Relaxed crystal structures

Y3GaO6 (R-3), no spin, relaxed in r2SCAN:
{"group": "R-3", "cell": {"a": 9.34, "c": 10.683}, "sites": [["Y", "18f", 0.0422, 0.2677, 0.2024], ["Ga", "3a", 0, 0, 0], ["Ga", "3b", 0, 0, 0.5], ["O", "18f", 0.0278, 0.1838, 0.8868], ["O", "18f", 0.0283, 0.2012, 0.4029]]}
